Relaxed structures: amorphous Sb5Te45Se43S7

A learned potential made each cell by melting and quenching, and DFT then relaxed it at 0 K.

A cell of the glass, with its volume free (S7Sb6Se43Te45), relaxed in r2SCAN+rVV10:
101
Lattice="14.9206 0 0 0 14.9206 0 0 0 14.9206" pbc="T T T"
Te 14.41 3.31 0.171
Te 2.813 14.011 0.205
Te 8.433 1.419 0.338
Se 8.217 6.452 0.535
Se 12.591 0.828 0.701
Se 5.002 0.297 0.869
Te 7.354 9.621 0.893
Te 6.227 4.466 0.976
Se 13.842 12.247 1.247
Te 10.418 14.103 1.539
Te 4.586 8.566 1.679
Se 6.613 11.967 1.686
Se 13.158 6.391 2.018
Se 2.628 12.313 2.063
Te 4.196 2.339 2.154
Se 9.063 3.17 2.22
Sb 13.097 8.934 2.151
Se 10.485 8.916 2.347
S 11.221 2.923 2.742
Te 1.95 7.674 2.718
Sb 10.398 6.354 2.76
Se 8.525 12.582 2.956
Te 0.251 1.139 3.194
Se 0.16 3.866 3.236
Te 0.406 12.939 3.204
Se 3.338 5.645 3.605
Te 7.618 7.137 3.782
Te 7.013 14.81 3.948
Se 11.23 14.238 3.956
Se 6.832 4.738 4.379
Se 5.17 1.945 4.524
S 1.853 4.392 4.623
Te 1.863 9.828 4.608
Se 13.57 9.141 4.726
Sb 10.436 1.685 4.772
Sb 13.994 6.571 4.994
Te 4.551 10.33 4.99
S 11.609 5.796 5.17
Te 3.417 14.528 5.397
Se 10.194 10.435 5.457
Te 1.275 1.181 5.783
Se 7.898 10.449 5.933
S 12.606 1.466 5.994
Se 1.945 12.327 6.282
Te 7.599 7.965 6.601
Te 14.421 12.94 6.646
Te 7.203 14.077 6.58
Te 6.881 4.787 6.985
Se 11.358 13.072 7.273
Se 9.371 4.099 7.422
Te 3.322 5.339 7.394
Se 4.66 9.25 7.418
Te 10.799 6.198 7.562
Se 1.582 7.347 7.569
Se 14.28 6.643 7.712
Te 11.358 10.494 7.724
Se 8.76 0.795 7.78
Se 12.16 2.184 8.07
Se 14.353 2.511 8.758
Te 2.735 3.145 8.826
Se 3.425 14.255 8.944
Te 2.914 10.278 9.048
Se 7.908 8.714 9.365
Te 11.07 14.521 9.36
Te 14.884 12.578 9.551
S 4.109 12.289 9.747
Te 7.514 12.286 9.801
Se 13.462 10.552 9.919
Se 6.646 5.333 10.09
Te 9.324 6.746 10.336
Te 5.473 7.586 10.266
S 13.349 14.271 10.438
Te 7.639 0.008 10.589
Se 2.22 0.278 10.732
Te 9.946 3.218 10.705
Te 14.269 4.63 10.791
Te 10.001 11.643 10.811
Te 11.795 7.901 11.072
Te 4.202 3.984 11.312
Se 3.2 6.291 11.274
Se 0.969 12.092 12.291
Se 3.854 0.739 12.414
Te 13.984 2.401 12.412
Sb 14.477 10.007 12.649
Se 14.444 6.344 12.832
Te 10.929 2.252 13.015
Sb 2.86 8.996 13.046
Te 6.982 9.918 13.093
Se 7.387 14.079 13.068
Te 2.536 2.835 13.316
Te 4.624 11.242 13.343
Te 9.764 13.097 13.271
Se 9.436 5.805 13.538
Se 12.198 11.001 13.645
Te 11.066 8.667 13.663
S 6.934 3.13 14.089
Se 11.302 4.573 14.289
Se 1.046 5.295 14.269
Te 13.898 13.981 14.29
Se 4.25 7.288 14.432
Se 1.075 9.44 14.853

A cell of the glass, with its volume free (S7Sb6Se43Te45), relaxed in r2SCAN+rVV10:
101
Lattice="14.7757 0 0 0 14.7757 0 0 0 14.7757" pbc="T T T"
Te 13.949 3.972 0.101
Te 3.749 12.36 0.211
Te 1.565 8.955 0.432
Se 0.779 14.195 0.422
Se 11.29 1.948 0.499
Se 10.462 9.863 0.915
Se 5.195 14.319 0.949
Se 1.244 1.567 1.053
Se 1.471 4.865 1.178
Te 6.644 5.402 1.475
Se 5.208 9.133 1.755
Se 13.202 11.753 1.996
Te 13.076 14.346 2.076
Se 7.651 3.159 2.214
Te 8.895 14.244 2.183
Se 3.037 9.451 2.518
Te 8.316 11.628 2.823
Se 4.046 2.457 3.222
Se 11.056 3.899 3.25
Sb 4.016 14.598 3.306
Se 13.264 3.147 3.513
Se 10.95 14.476 3.718
S 14.59 7.1 3.761
Sb 2.182 6.321 3.908
Se 8.608 6.185 4.087
Te 5.828 11.851 4.203
Te 0.536 0.417 4.442
Te 6.224 2.999 4.367
Te 11.256 9.207 4.487
Te 14.597 9.501 4.538
Se 8.522 8.458 4.599
Se 6.091 14.314 4.843
Se 1.506 4.124 5.119
Te 10.144 2.775 5.346
Te 5.273 7.1 5.251
Sb 13.829 4.868 5.556
S 3.011 11.799 5.766
Se 2.905 7.892 5.938
Te 9.934 11.451 5.853
Te 13.205 14.652 6.197
Se 2.273 0.571 6.347
Se 11.795 7.584 6.276
Te 14.04 11.983 6.436
Te 8.809 4.998 6.485
S 0.232 9.155 6.829
Se 4.379 3.452 7.119
Sb 4.459 10.373 7.126
Sb 1.77 13.045 7.545
Te 9.302 14.648 7.5
Se 13.453 3.046 7.565
Te 9.339 8.086 7.645
Te 5.473 5.776 7.727
Se 6.007 1.906 7.759
Te 0.105 6.441 8.125
S 5.724 12.266 8.223
Te 10.66 10.947 8.477
Se 6.881 8.605 8.664
Te 11.541 13.645 8.762
Se 0.517 3.912 8.869
Te 11.901 5.382 8.961
S 2.773 10.248 9.013
Se 9.722 3.697 9.113
Se 4.209 13.628 9.221
Se 0.105 0.113 9.742
Se 10.631 7.443 9.836
Te 7.765 13.851 9.787
Te 2.601 7.154 10.04
Se 5.588 1.917 10.13
Te 2.253 1.226 10.216
Te 13.739 9.223 10.513
Te 5.636 4.382 10.616
Se 14.613 11.74 10.719
Se 2.645 4.778 10.797
Sb 3.924 11.443 10.811
Se 9.126 0.954 10.943
Te 7.56 9.755 10.878
Te 8.499 4.835 11.033
Te 12.466 1.971 11.304
Se 0.641 7.915 11.779
Te 14.543 3.679 12.056
Se 4.003 8.37 12.22
Se 1.647 11.75 12.166
Te 6.448 7.639 12.391
Se 6.558 13.449 12.42
S 10.186 12.395 12.462
Se 3.181 0.509 12.575
Se 13.029 14.608 12.579
Se 11.38 6.582 13.027
Te 7.966 0.923 13.215
Te 9.917 3.192 13.424
Te 8.174 11.782 13.542
Te 12.095 9.555 13.66
Te 5.705 4.603 13.764
Te 3.05 2.525 14.083
Te 11.033 14.211 14.2
Te 2.728 6.565 14.42
Se 13.566 11.601 14.43
Te 13.367 6.945 14.603
Te 9.3 6.158 14.706
Se 8.652 8.699 14.686
S 5.268 10.54 14.714

A cell of the glass, with its volume free (S7Sb6Se43Te45), relaxed in r2SCAN+rVV10:
101
Lattice="14.9141 0 0 0 14.9141 0 0 0 14.9141" pbc="T T T"
Te 6.969 13.583 0.008
Sb 4.834 5.205 0.088
Te 8.457 6.502 0.373
Se 6.36 1.114 0.537
Te 13.149 3.639 0.637
Se 9.36 4.1 0.715
Sb 2.93 8.163 0.804
Te 3.018 0.498 0.862
Te 11.704 1.294 1.285
Te 14.453 6.53 1.283
Te 4.008 12.373 1.304
Se 0.532 0.529 1.59
S 2.918 5.794 1.562
Se 13.311 11.794 1.637
Se 12.235 7.719 1.678
Se 1.7 11.402 2.047
Se 5.546 10.309 2.126
Se 6.78 6.457 2.27
Se 11.223 11.215 2.578
S 10.21 13.183 2.693
Se 0.9 2.628 2.829
Te 7.694 11.73 2.789
Te 4.351 14.789 3.251
Se 10.738 2.454 3.443
Te 7.576 2.581 3.723
Te 4.684 2.742 3.695
Te 11.878 7.644 4.258
Te 14.107 13.856 4.255
Se 2.785 8.579 4.428
Te 1.465 12.267 4.445
Te 8.24 6.897 4.527
Sb 4.335 6.493 4.635
S 14.737 2.451 4.719
Se 13.381 4.338 4.814
Te 13.756 9.686 4.853
Te 4.593 10.387 4.921
S 11.511 1.066 4.988
Se 2.248 4.956 5.02
Te 9.768 14.232 5.098
Te 7.027 12.49 5.399
Te 8.157 4.296 5.71
Se 0.847 6.577 6.214
Te 3.797 2.642 6.378
S 5.236 0.609 6.549
Te 8.145 10.077 6.513
Te 11.11 10.895 6.513
Te 13.497 13.03 6.868
Se 12.879 4.188 7.022
Se 5.197 6.945 7.018
Se 9.085 7.431 7.22
Se 14.306 8.865 7.174
Se 11.311 8.246 7.26
S 2.053 13.67 7.387
Se 3.988 10.829 7.469
Te 9.269 0.918 7.583
Sb 0.63 0.665 7.892
Sb 3.183 8.273 7.994
Te 0.308 4.9 8.239
Sb 4.119 14.56 8.535
Se 10.235 11.604 8.846
Te 11.972 0.536 8.979
Te 0.86 10.811 9.025
Te 6.432 9.952 9.137
Se 7.775 14.466 9.133
Se 2.726 1.752 9.156
Te 6.336 1.654 9.683
Te 10.019 4.626 9.723
Se 4.475 4.657 9.906
Se 1.187 6.746 9.901
Te 12.413 12.426 9.922
Se 14.452 0.121 10.177
Se 4.457 8.569 10.337
Se 13.765 3.662 10.414
Se 11.492 6.561 10.361
Te 8.51 8.617 10.541
Te 13.743 10.002 10.726
Te 6.265 6.353 10.781
Te 2.782 11.935 10.828
Te 10.605 1.392 11.275
Te 2.485 5.123 11.428
Se 8.275 4.669 11.593
Se 13.251 5.5 11.688
Se 9.638 14.087 11.894
Se 5.792 1.289 12.106
Se 9.389 10.288 12.279
Te 5.857 13.109 12.371
Se 0.709 1.953 12.466
Se 2.097 0.069 12.791
Se 1.953 11.109 13.039
Se 5.604 10.587 13.131
Se 12.949 0.084 13.648
S 3.548 3.51 13.575
Te 0.242 13.105 13.639
Te 7.6 2.571 13.65
Te 11.217 4.611 13.796
Se 4.502 7.468 13.756
Te 11.171 13.331 13.97
Te 13.198 10.888 14.117
Se 1.38 3.472 14.21
Te 7.787 10.058 14.289
Se 0.578 8.075 14.443
